Relaxed structures from a DFT study of these cases:
- tetraisopropoxohafnium adsorbed on a full inhibitor layer of acetic acid (bound by AcOH + OH* → C2H3O2* + H2O; 3.4 per nm²) on amorphous SiO2 with 4.1 OH per nm²
- the reaction [C2H3O2]* + Hf(OiPr)4 → OiPr* + [C2H3O2]Hf(OiPr)3 (Hf(OiPr)4 = tetraisopropoxohafnium) at a full inhibitor layer of acetic acid (bound by AcOH + OH* → C2H3O2* + H2O; 3.4 per nm²) on amorphous SiO2 with 4.1 OH per nm²
- the reaction O-H* + Hf(OiPr)4 → O-Hf(OiPr)3* + iPrOH (Hf(OiPr)4 = tetraisopropoxohafnium) at a full inhibitor layer of acetic acid (bound by AcOH + OH* → C2H3O2* + H2O; 3.4 per nm²) on amorphous SiO2 with 4.1 OH per nm²
- tetraisopropoxohafnium adsorbed on a full inhibitor layer of acetic acid (bound by AcOH + OH* → C2H3O2* + H2O; 3.4 per nm²), less one molecule per cell, on amorphous SiO2 with 4.1 OH per nm²
- the reaction O-H* + Hf(OiPr)4 → O-Hf(OiPr)3* + iPrOH (Hf(OiPr)4 = tetraisopropoxohafnium) at a full inhibitor layer of acetic acid (bound by AcOH + OH* → C2H3O2* + H2O; 3.4 per nm²), less one molecule per cell, on amorphous SiO2 with 4.1 OH per nm²
- the reaction [C2H3O2]* + Hf(OiPr)4 → OiPr* + [C2H3O2]Hf(OiPr)3 (Hf(OiPr)4 = tetraisopropoxohafnium) at a full inhibitor layer of acetic acid (bound by AcOH + OH* → C2H3O2* + H2O; 3.4 per nm²), less one molecule per cell, on amorphous SiO2 with 4.1 OH per nm²

They can include metastable forms and reference structures, such as a clean host or a free molecule. Learned potentials proposed many of the starting structures, and made any amorphous part.

A slab (C8H20O64Si29), relaxed in r2SCAN+rVV10 with the first 34 atoms held:
121
Lattice="12.0481 0 0 -0.1842 12.0409 0 0 0 27.5" pbc="T T F"
H 6.495 8.504 6
H 1.397 2.37 6.221
H 5.891 4.253 6.189
H 11.44 11.547 6.235
O 0.269 11.591 6.618
O 0.771 2.226 6.933
O 8.161 3.645 7.092
H 10.633 4.226 7.212
Si 6.606 3.958 7.436
Si 6.571 8.685 7.449
Si 0.771 0.764 7.654
O 7.192 10.182 7.743
H 2.94 4.14 7.884
Si 9.444 3.98 8.027
O 5.941 2.668 8.148
O 7.549 7.546 8.092
O 5.076 8.57 8.086
O 2.237 0.405 8.21
O 6.488 5.182 8.481
O 9.145 0.083 8.704
O 11.695 0.874 8.784
O 9.067 5.368 8.81
O 3.884 10.753 8.875
O 9.703 2.679 8.951
Si 7.654 6.183 8.968
Si 7.948 10.878 9
Si 3.326 0.06 9.347
Si 10.2 1.178 9.301
Si 4.285 9.267 9.312
O 8.806 9.659 9.647
O 2.968 8.441 9.835
O 6.863 11.426 10.101
O 5.329 9.28 10.562
O 2.308 11.819 10.685
Si 2.999 4.302 9.327
O 3.002 5.897 9.467
O 4.47 1.165 9.663
Si 5.349 2.524 9.655
O 4.366 3.749 9.985
O 1.79 3.588 10.139
O 7.326 6.457 10.522
Si 2.844 7.025 10.583
O 6.534 2.666 10.762
O 10.334 1.098 10.906
Si 9.208 9.492 11.215
O 1.408 6.776 11.3
O 10.694 10.02 11.488
O 11.74 3.276 11.565
O 4.131 7.037 11.587
O 9.045 3.182 11.75
Si 1.31 3.313 11.665
O 9.021 7.981 11.739
Si 7.106 11.492 11.712
Si 10.455 2.368 11.92
Si 4.976 8.401 11.923
Si 7.595 2.481 11.963
Si 7.683 7.092 11.956
Si 2.012 0.291 12.135
O 7.885 0.899 12.062
O 8.207 10.397 12.091
O 1.974 1.923 12.212
O 0.327 11.82 12.354
O 6.417 7.956 12.501
O 1.74 4.568 12.627
O 5.88 11.259 12.748
Si 1.212 6.106 12.778
Si 11.42 10.616 12.801
O 3.997 9.252 12.886
O 8.011 5.94 13.031
O 2.752 11.61 13.258
O 10.731 1.821 13.405
O 7.059 2.889 13.448
O 11.748 6.075 13.4
O 0.219 9.362 13.368
O 1.953 7.23 13.703
O 10.38 11.263 13.881
Si 3.364 10.279 13.967
Si 1.145 8.486 14.364
Si 5.896 11.382 14.388
Si 10.243 0.712 14.469
O 9.274 4.195 14.533
Si 8.579 5.652 14.505
O 8.678 1.049 14.741
Si 7.33 1.929 14.736
O 6.101 0.896 14.788
H 4.688 5.282 14.908
Si 11.299 6.493 14.915
O 9.705 6.754 14.94
O 2.271 9.51 14.899
O 7.2 10.539 14.93
O 4.538 10.751 14.957
H 9.605 3.869 15.386
O 6.428 7.685 15.424
O 0.093 7.797 15.41
O 1.669 5.041 15.567
O 7.315 5.625 15.56
C 6.265 6.507 15.59
C 4.96 5.824 15.818
H 9.586 9.934 15.803
O 11.016 0.839 15.885
O 11.532 5.254 16.004
H 4.182 6.549 16.037
O 7.195 2.781 16.147
C 0.699 4.68 16.187
C 7.616 10.604 16.226
H 8.464 8.676 16.266
H 10.569 1.441 16.495
C 8.769 9.698 16.487
H 0.484 2.637 16.626
H 5.04 5.078 16.608
O 9.272 2.925 16.993
O 7.088 11.334 17.029
C 8.062 2.974 17.139
C 0.678 3.564 17.175
H 9.094 9.798 17.518
H 1.654 3.475 17.643
H 11.937 3.693 17.913
H 6.859 4.245 18.31
C 7.39 3.298 18.428
H 6.647 2.533 18.654
H 8.12 3.38 19.226

A slab (C8H20O64Si29), relaxed in r2SCAN+rVV10 with the first 34 atoms held:
121
Lattice="12.0481 0 0 -0.1842 12.0409 0 0 0 27.5" pbc="T T F"
H 6.495 8.504 6
H 1.397 2.37 6.221
H 5.891 4.253 6.189
H 11.44 11.547 6.235
O 0.269 11.591 6.618
O 0.771 2.226 6.933
O 8.161 3.645 7.092
H 10.633 4.226 7.212
Si 6.606 3.958 7.436
Si 6.571 8.685 7.449
Si 0.771 0.764 7.654
O 7.192 10.182 7.743
H 2.94 4.14 7.884
Si 9.444 3.98 8.027
O 5.941 2.668 8.148
O 7.549 7.546 8.092
O 5.076 8.57 8.086
O 2.237 0.405 8.21
O 6.488 5.182 8.481
O 9.145 0.083 8.704
O 11.695 0.874 8.784
O 9.067 5.368 8.81
O 3.884 10.753 8.875
O 9.703 2.679 8.951
Si 7.654 6.183 8.968
Si 7.948 10.878 9
Si 3.326 0.06 9.347
Si 10.2 1.178 9.301
Si 4.285 9.267 9.312
O 8.806 9.659 9.647
O 2.968 8.441 9.835
O 6.863 11.426 10.101
O 5.329 9.28 10.562
O 2.308 11.819 10.685
Si 3.007 4.298 9.332
O 3.012 5.893 9.473
O 4.477 1.163 9.665
Si 5.362 2.52 9.663
O 4.375 3.744 9.991
O 1.796 3.598 10.155
O 7.301 6.467 10.516
Si 2.854 7.025 10.583
O 6.551 2.669 10.777
O 10.325 1.074 10.903
Si 9.206 9.478 11.214
O 1.417 6.796 11.299
O 10.696 9.999 11.47
O 11.743 3.234 11.572
O 4.138 7.04 11.589
Si 1.312 3.307 11.678
O 9.006 7.966 11.732
Si 7.103 11.471 11.715
Si 10.484 2.302 11.946
O 9.071 3.155 11.862
Si 4.964 8.416 11.923
O 7.908 0.872 12.028
Si 7.595 2.441 11.993
Si 7.656 7.099 11.955
Si 2.007 0.29 12.135
O 8.2 10.373 12.093
O 1.989 1.924 12.218
O 0.314 11.831 12.318
O 6.403 7.982 12.522
O 1.702 4.573 12.646
Si 1.173 6.116 12.758
Si 11.445 10.594 12.773
O 5.884 11.262 12.761
O 3.971 9.256 12.876
O 7.929 5.944 13.036
O 11.697 6.13 13.325
O 0.306 9.353 13.27
O 2.731 11.609 13.265
O 10.75 1.77 13.432
O 7.074 2.817 13.486
H 9.279 3.889 13.709
O 1.931 7.16 13.76
H 5.267 6.193 13.943
O 10.409 11.207 13.87
Si 3.343 10.277 13.973
H 5.616 4.5 14.223
Si 1.139 8.477 14.351
Si 5.898 11.351 14.411
Si 10.257 0.642 14.496
Si 8.508 5.738 14.536
O 9.195 4.269 14.594
O 8.677 0.961 14.694
C 5.218 5.4 14.69
O 6.116 0.851 14.85
Si 7.356 1.875 14.808
O 9.669 6.833 14.844
Si 11.249 6.532 14.859
O 2.266 9.488 14.899
O 7.154 10.425 14.933
H 4.186 5.248 14.992
O 4.524 10.73 14.955
O 0.02 7.857 15.35
O 7.375 5.962 15.672
O 11.746 5.279 15.796
H 9.425 9.538 15.775
O 10.999 0.755 15.914
C 6.028 5.78 15.886
O 7.265 2.813 16.145
C 7.581 10.493 16.239
H 8.21 8.488 16.476
C 8.641 9.49 16.531
H 10.468 1.253 16.561
H 0.084 2.944 16.842
C 11.161 4.827 16.946
O 5.596 5.955 16.986
O 7.112 11.287 17.009
C 8.07 2.836 17.248
O 9.13 2.262 17.289
O 10.132 5.29 17.359
H 9.046 9.659 17.523
C 11.966 3.74 17.57
H 0.899 4.134 17.841
H 7.536 4.705 18.052
C 7.492 3.654 18.343
H 11.455 3.353 18.445
H 6.441 3.406 18.487
H 8.065 3.505 19.252

A slab (C8H20O64Si29), relaxed in r2SCAN+rVV10 with the first 34 atoms held:
121
Lattice="12.0481 0 0 -0.1842 12.0409 0 0 0 27.5" pbc="T T F"
H 6.495 8.504 6
H 1.397 2.37 6.221
H 5.891 4.253 6.189
H 11.44 11.547 6.235
O 0.269 11.591 6.618
O 0.771 2.226 6.933
O 8.161 3.645 7.092
H 10.633 4.226 7.212
Si 6.606 3.958 7.436
Si 6.571 8.685 7.449
Si 0.771 0.764 7.654
O 7.192 10.182 7.743
H 2.94 4.14 7.884
Si 9.444 3.98 8.027
O 5.941 2.668 8.148
O 7.549 7.546 8.092
O 5.076 8.57 8.086
O 2.237 0.405 8.21
O 6.488 5.182 8.481
O 9.145 0.083 8.704
O 11.695 0.874 8.784
O 9.067 5.368 8.81
O 3.884 10.753 8.875
O 9.703 2.679 8.951
Si 7.654 6.183 8.968
Si 7.948 10.878 9
Si 3.326 0.06 9.347
Si 10.2 1.178 9.301
Si 4.285 9.267 9.312
O 8.806 9.659 9.647
O 2.968 8.441 9.835
O 6.863 11.426 10.101
O 5.329 9.28 10.562
O 2.308 11.819 10.685
Si 2.999 4.298 9.331
O 3.003 5.893 9.47
O 4.471 1.164 9.661
Si 5.352 2.521 9.658
O 4.368 3.746 9.987
O 1.789 3.597 10.153
O 7.305 6.465 10.518
Si 2.853 7.025 10.581
O 6.528 2.656 10.775
O 10.332 1.09 10.903
Si 9.203 9.476 11.215
O 1.418 6.802 11.301
O 10.692 9.996 11.478
O 11.73 3.264 11.569
O 4.14 7.037 11.585
Si 1.297 3.311 11.675
O 9.007 7.965 11.741
Si 7.105 11.478 11.714
O 9.041 3.167 11.756
Si 10.45 2.35 11.929
Si 4.972 8.408 11.921
Si 7.596 2.458 11.971
Si 7.665 7.082 11.96
Si 2.003 0.291 12.133
O 7.895 0.879 12.055
O 8.2 10.377 12.093
O 1.971 1.924 12.216
O 0.316 11.821 12.328
O 6.408 7.965 12.523
O 1.706 4.574 12.643
Si 1.178 6.116 12.756
Si 11.439 10.593 12.779
O 5.883 11.25 12.757
O 3.984 9.247 12.883
O 7.952 5.92 13.032
O 11.704 6.135 13.327
O 0.288 9.349 13.291
O 2.736 11.608 13.259
O 10.728 1.788 13.405
O 7.063 2.836 13.464
O 1.936 7.16 13.761
O 10.404 11.216 13.877
H 5.621 4.738 13.983
Si 3.346 10.276 13.967
H 5.227 6.439 14.159
Si 1.141 8.473 14.355
Si 5.898 11.352 14.401
Si 10.271 0.666 14.472
O 9.25 4.207 14.503
Si 8.551 5.659 14.507
O 8.698 0.986 14.739
C 5.228 5.48 14.679
O 6.129 0.856 14.83
Si 7.362 1.884 14.76
Si 11.269 6.518 14.864
O 9.681 6.774 14.871
O 2.27 9.488 14.896
O 7.15 10.435 14.945
H 4.214 5.226 14.974
O 4.524 10.738 14.955
H 9.536 3.817 15.349
O 0.034 7.843 15.366
O 7.42 5.821 15.673
H 9.465 9.572 15.735
O 11.778 5.23 15.769
O 11.07 0.776 15.869
C 6.089 5.583 15.896
O 7.266 2.778 16.141
C 7.63 10.52 16.229
H 8.256 8.5 16.409
H 10.699 1.422 16.483
C 8.683 9.502 16.493
O 9.37 2.942 16.898
O 5.697 5.509 17.025
O 7.216 11.341 17.004
C 8.17 2.953 17.122
C 11.544 5.167 17.116
H 0.258 3.175 17.161
H 9.098 9.643 17.487
O 10.794 5.934 17.658
C 0.285 4.081 17.765
H 1.329 4.399 17.82
C 7.553 3.203 18.444
H 6.943 4.108 18.362
H 6.879 2.381 18.69
H 11.957 3.897 18.767
H 8.321 3.324 19.201

A slab (C8H20O64Si29), relaxed in r2SCAN+rVV10 with the first 34 atoms held:
121
Lattice="12.0481 0 0 -0.1842 12.0409 0 0 0 27.5" pbc="T T F"
H 6.495 8.504 6
H 1.397 2.37 6.221
H 5.891 4.253 6.189
H 11.44 11.547 6.235
O 0.269 11.591 6.618
O 0.771 2.226 6.933
O 8.161 3.645 7.092
H 10.633 4.226 7.212
Si 6.606 3.958 7.436
Si 6.571 8.685 7.449
Si 0.771 0.764 7.654
O 7.192 10.182 7.743
H 2.94 4.14 7.884
Si 9.444 3.98 8.027
O 5.941 2.668 8.148
O 7.549 7.546 8.092
O 5.076 8.57 8.086
O 2.237 0.405 8.21
O 6.488 5.182 8.481
O 9.145 0.083 8.704
O 11.695 0.874 8.784
O 9.067 5.368 8.81
O 3.884 10.753 8.875
O 9.703 2.679 8.951
Si 7.654 6.183 8.968
Si 7.948 10.878 9
Si 3.326 0.06 9.347
Si 10.2 1.178 9.301
Si 4.285 9.267 9.312
O 8.806 9.659 9.647
O 2.968 8.441 9.835
O 6.863 11.426 10.101
O 5.329 9.28 10.562
O 2.308 11.819 10.685
Si 2.998 4.299 9.33
O 3.002 5.894 9.47
O 4.47 1.165 9.661
Si 5.351 2.522 9.656
O 4.366 3.747 9.987
O 1.789 3.599 10.154
O 7.31 6.466 10.515
Si 2.853 7.026 10.581
O 6.531 2.662 10.767
O 10.329 1.091 10.904
Si 9.204 9.487 11.216
O 1.414 6.803 11.298
O 10.689 10.015 11.481
O 11.731 3.263 11.566
O 4.138 7.034 11.586
Si 1.298 3.311 11.675
O 9.015 7.974 11.738
Si 7.1 11.483 11.714
O 9.041 3.171 11.758
Si 10.449 2.353 11.928
Si 4.977 8.403 11.925
Si 7.592 2.469 11.969
Si 7.679 7.085 11.953
Si 2.007 0.29 12.135
O 7.882 0.887 12.062
O 8.197 10.384 12.093
O 1.976 1.926 12.217
O 0.317 11.83 12.336
O 6.414 7.949 12.52
O 1.701 4.576 12.644
O 5.874 11.248 12.749
Si 1.17 6.118 12.752
Si 11.431 10.609 12.787
O 3.986 9.243 12.885
O 7.991 5.914 13.009
O 11.697 6.136 13.327
O 0.269 9.358 13.304
O 2.737 11.601 13.258
O 10.727 1.798 13.407
O 7.053 2.865 13.456
H 5.343 5.233 13.816
O 1.924 7.165 13.758
O 10.395 11.236 13.882
Si 3.351 10.27 13.969
Si 1.132 8.48 14.357
Si 5.891 11.36 14.392
Si 10.254 0.686 14.476
Si 8.549 5.653 14.501
O 9.245 4.201 14.551
O 8.684 1.023 14.74
Si 7.337 1.903 14.743
H 4.097 6.12 14.741
O 6.107 0.872 14.798
C 5.032 5.57 14.808
Si 11.267 6.518 14.866
O 9.678 6.764 14.886
O 2.267 9.488 14.895
O 7.165 10.476 14.931
O 4.522 10.747 14.956
H 9.496 3.812 15.409
H 4.911 4.671 15.416
C 6.099 6.429 15.4
O 0.032 7.841 15.371
O 7.302 5.763 15.545
H 9.437 9.564 15.698
O 11.789 5.232 15.77
O 5.976 7.561 15.767
O 11.039 0.805 15.882
O 7.203 2.774 16.144
C 7.628 10.553 16.217
H 10.625 1.418 16.502
H 8.222 8.552 16.458
C 8.684 9.541 16.486
O 9.29 2.933 16.948
O 7.197 11.367 16.995
C 8.083 2.947 17.133
H 0.198 3.119 17.123
C 11.509 5.117 17.1
H 9.134 9.717 17.458
O 10.722 5.846 17.644
C 0.244 4.019 17.737
H 1.294 4.318 17.783
H 6.735 4.011 18.359
C 7.438 3.182 18.45
H 6.861 2.295 18.721
H 11.923 3.828 18.739
H 8.186 3.399 19.205

A slab (C20H48HfO68Si29), relaxed in r2SCAN+rVV10 with the first 34 atoms held:
166
Lattice="12.0481 0 0 -0.1842 12.0409 0 0 0 30" pbc="T T F"
H 6.495 8.504 6
H 1.397 2.37 6.221
H 5.891 4.253 6.189
H 11.44 11.547 6.236
O 0.269 11.591 6.618
O 0.771 2.226 6.933
O 8.161 3.645 7.092
H 10.633 4.226 7.212
Si 6.606 3.958 7.436
Si 6.571 8.685 7.449
Si 0.771 0.764 7.654
O 7.192 10.182 7.744
H 2.94 4.14 7.884
Si 9.444 3.98 8.027
O 5.941 2.668 8.148
O 7.549 7.546 8.092
O 5.076 8.57 8.086
O 2.237 0.405 8.21
O 6.488 5.182 8.481
O 9.145 0.083 8.704
O 11.695 0.874 8.784
O 9.067 5.368 8.81
O 3.884 10.753 8.875
O 9.703 2.679 8.951
Si 7.654 6.183 8.968
Si 7.948 10.878 9.001
Si 3.326 0.06 9.346
Si 10.2 1.178 9.301
Si 4.285 9.267 9.312
O 8.806 9.659 9.647
O 2.968 8.441 9.835
O 6.863 11.426 10.101
O 5.329 9.28 10.562
O 2.308 11.819 10.685
Si 3.004 4.301 9.331
O 3.012 5.896 9.479
O 4.474 1.161 9.662
Si 5.359 2.518 9.661
O 4.369 3.741 9.991
O 1.783 3.61 10.142
O 7.291 6.476 10.509
Si 2.846 7.028 10.587
O 6.541 2.646 10.777
O 10.343 1.095 10.906
Si 9.193 9.474 11.216
O 1.41 6.799 11.31
O 10.675 10.014 11.468
O 11.738 3.266 11.582
O 4.129 7.046 11.597
Si 1.304 3.32 11.666
O 9.005 7.959 11.741
Si 7.106 11.481 11.712
O 9.058 3.155 11.787
Si 4.97 8.412 11.922
Si 10.47 2.336 11.96
Si 7.609 2.448 11.978
Si 7.659 7.08 11.951
Si 1.997 0.303 12.123
O 7.918 0.869 12.055
O 8.168 10.351 12.096
O 1.989 1.933 12.185
O 0.307 11.846 12.323
O 6.404 7.962 12.526
O 1.735 4.577 12.635
Si 1.188 6.109 12.77
Si 11.418 10.623 12.769
O 5.872 11.289 12.754
O 3.994 9.267 12.884
O 7.928 5.891 12.998
O 0.295 9.379 13.248
O 2.734 11.629 13.255
O 10.777 1.788 13.438
O 11.73 6.076 13.38
O 7.056 2.817 13.466
O 1.932 7.181 13.758
H 5.291 6.272 13.922
O 10.368 11.228 13.852
Si 3.341 10.296 13.955
H 5.585 4.557 14.111
Si 1.128 8.502 14.321
Si 5.889 11.375 14.391
Si 10.325 0.68 14.539
O 9.237 4.21 14.523
Si 8.535 5.657 14.473
C 5.218 5.445 14.628
H 3.181 2.984 14.677
O 8.74 1.037 14.764
Si 7.394 1.906 14.785
H 1.525 2.364 14.779
O 9.654 6.795 14.79
O 6.172 0.851 14.882
H 4.183 5.313 14.93
Si 11.242 6.548 14.875
O 2.26 9.51 14.876
O 7.111 10.392 14.915
O 4.514 10.768 14.95
O 0 7.895 15.319
C 2.371 2.727 15.363
H 9.505 3.851 15.395
H 9.336 9.234 15.369
O 7.396 5.861 15.632
H 3.272 0.835 15.793
C 6.049 5.738 15.833
O 11.081 0.723 15.921
H 2.053 3.636 15.883
O 11.672 5.346 15.931
O 7.21 2.834 16.135
C 7.77 10.464 16.086
C 8.736 9.351 16.269
C 2.815 1.663 16.354
H 8.183 8.418 16.402
H 4.705 2.603 16.813
O 5.618 5.884 16.943
O 7.566 11.364 16.877
O 1.7 1.162 17.041
O 9.249 3.225 16.988
C 8.046 3.17 17.141
H 9.375 9.518 17.133
H 1.339 8.911 17.219
C 3.842 2.192 17.341
C 11.424 5.576 17.26
H 3.001 10.799 17.277
Hf 0.064 0.369 17.646
O 10.73 6.498 17.608
H 9.075 11.804 17.658
H 1.032 4.341 17.799
O 0.458 10.596 17.927
H 4.187 1.391 17.999
H 3.401 2.983 17.954
H 11.495 3.66 18.143
H 3.566 9.349 18.12
C 1.419 9.572 18.089
C 2.823 10.15 18.135
H 6.831 4.483 18.226
C 0.03 4.585 18.151
O 9.813 11.8 18.301
C 7.328 3.522 18.392
H 6.546 2.793 18.604
H 2.964 10.734 19.048
H 8.032 3.606 19.214
H 0.056 4.974 19.165
H 0.111 8.295 19.239
O 12.002 1.421 19.306
C 1.098 8.751 19.327
H 8.428 10.717 19.348
H 7.991 1.032 19.544
H 1.835 7.954 19.451
C 9.212 11.445 19.583
H 1.369 2.859 19.651
H 2.466 0.675 19.846
H 10.686 9.926 19.963
C 8.776 0.643 20.193
C 0.848 2.055 20.193
H 1.121 9.384 20.218
H 9.543 1.407 20.325
C 10.254 10.793 20.458
C 1.901 1.076 20.69
H 11.052 11.499 20.689
H 11.336 3.337 20.961
H 1.428 0.244 21.219
H 8.331 0.409 21.162
C 0.06 2.667 21.341
H 2.601 1.565 21.371
H 9.79 10.47 21.392
H 11.621 1.88 21.922
H 0.714 3.233 22.009

A slab (C17H40HfO67Si29), relaxed in r2SCAN+rVV10 with the first 34 atoms held:
154
Lattice="12.0481 0 0 -0.1842 12.0409 0 0 0 30" pbc="T T F"
H 6.495 8.504 6
H 1.397 2.37 6.221
H 5.891 4.253 6.189
H 11.44 11.547 6.235
O 0.269 11.591 6.618
O 0.771 2.226 6.933
O 8.161 3.645 7.092
H 10.633 4.226 7.212
Si 6.606 3.958 7.436
Si 6.571 8.685 7.449
Si 0.771 0.764 7.654
O 7.192 10.182 7.744
H 2.94 4.14 7.884
Si 9.444 3.98 8.027
O 5.941 2.668 8.148
O 7.549 7.546 8.092
O 5.076 8.57 8.086
O 2.237 0.405 8.21
O 6.488 5.182 8.481
O 9.145 0.083 8.704
O 11.695 0.874 8.784
O 9.067 5.368 8.81
O 3.884 10.753 8.875
O 9.703 2.679 8.951
Si 7.654 6.183 8.968
Si 7.948 10.878 9.001
Si 3.326 0.06 9.346
Si 10.2 1.178 9.301
Si 4.285 9.267 9.312
O 8.806 9.659 9.647
O 2.968 8.441 9.835
O 6.863 11.426 10.101
O 5.329 9.28 10.562
O 2.308 11.819 10.685
Si 3.006 4.298 9.332
O 3.011 5.894 9.47
O 4.47 1.163 9.66
Si 5.357 2.517 9.659
O 4.376 3.745 9.988
O 1.797 3.602 10.158
O 7.303 6.466 10.516
Si 2.852 7.024 10.58
O 6.535 2.635 10.776
O 10.335 1.092 10.904
Si 9.206 9.472 11.212
O 1.414 6.798 11.295
O 10.693 10.005 11.464
O 11.735 3.264 11.564
O 4.138 7.037 11.585
Si 1.301 3.316 11.678
O 9.015 7.959 11.736
Si 7.11 11.472 11.713
O 9.042 3.164 11.762
Si 10.455 2.351 11.935
Si 4.974 8.407 11.918
Si 7.602 2.446 11.976
Si 7.671 7.08 11.956
Si 2.003 0.297 12.132
O 7.909 0.866 12.074
O 8.191 10.359 12.089
O 1.98 1.93 12.22
O 0.314 11.838 12.337
O 6.411 7.962 12.52
O 1.706 4.58 12.649
O 5.882 11.245 12.75
Si 1.171 6.121 12.755
Si 11.415 10.618 12.774
O 3.985 9.246 12.88
O 7.956 5.912 13.022
O 11.698 6.125 13.334
O 0.269 9.38 13.297
O 2.742 11.615 13.259
O 10.733 1.807 13.415
O 7.062 2.823 13.465
O 1.923 7.182 13.749
O 10.347 11.239 13.834
H 5.596 4.636 14.034
H 5.297 6.36 13.956
Si 3.351 10.279 13.959
Si 1.126 8.495 14.344
Si 5.915 11.336 14.392
Si 10.299 0.691 14.5
Si 8.525 5.67 14.513
O 9.196 4.207 14.573
C 5.216 5.487 14.602
O 6.167 0.832 14.836
O 8.737 1.046 14.823
Si 7.375 1.9 14.779
H 4.177 5.328 14.874
Si 11.255 6.524 14.865
O 9.666 6.778 14.868
O 2.265 9.503 14.889
O 7.176 10.416 14.916
O 4.536 10.73 14.949
O 0.022 7.854 15.348
H 9.427 3.857 15.461
H 3.559 0.955 15.741
O 7.371 5.892 15.65
H 9.488 9.573 15.658
O 11.149 0.77 15.836
O 11.739 5.249 15.8
C 6.028 5.707 15.836
H 2.987 3.34 16.03
O 7.147 2.814 16.13
C 7.636 10.47 16.206
H 8.339 8.484 16.409
C 8.738 9.5 16.446
H 4.67 3.034 16.488
C 3.365 1.34 16.748
C 3.631 2.833 16.754
O 5.587 5.756 16.949
O 2.001 1.102 17.042
O 7.163 11.228 17.014
O 9.138 3.262 17.06
C 7.939 3.118 17.18
C 11.615 5.317 17.161
H 1.088 3.818 17.323
Hf 0.28 0.344 17.367
H 9.186 9.677 17.42
H 5.294 0.702 17.476
H 2.456 9.182 17.524
O 0.179 10.489 17.553
C 4.24 0.595 17.738
H 3.447 3.254 17.746
O 11.026 6.227 17.688
H 0.059 8.465 17.669
H 3.821 11.571 17.727
H 11.517 3.342 17.841
C 0.196 4.157 17.844
H 6.464 4.114 18.294
C 0.434 9.292 18.276
C 7.169 3.291 18.437
C 1.931 9.136 18.479
H 6.583 2.391 18.631
H 8.99 0.944 18.706
H 4.077 0.983 18.748
H 0.414 4.406 18.879
O 11.621 1.056 19.005
H 2.157 8.179 18.954
H 2.311 9.936 19.121
H 7.838 3.504 19.264
H 9.379 11.419 19.281
H 10.65 9.392 19.416
C 9.383 0.413 19.575
C 11.724 9.318 19.591
H 10.05 3.099 19.699
C 10.668 1.068 20.05
H 11.908 8.401 20.153
H -0.006 10.171 20.197
H 8.623 0.414 20.358
C 10.45 2.497 20.516
H 11.391 2.942 20.842
H 11.084 0.483 20.881
H 9.747 2.525 21.351
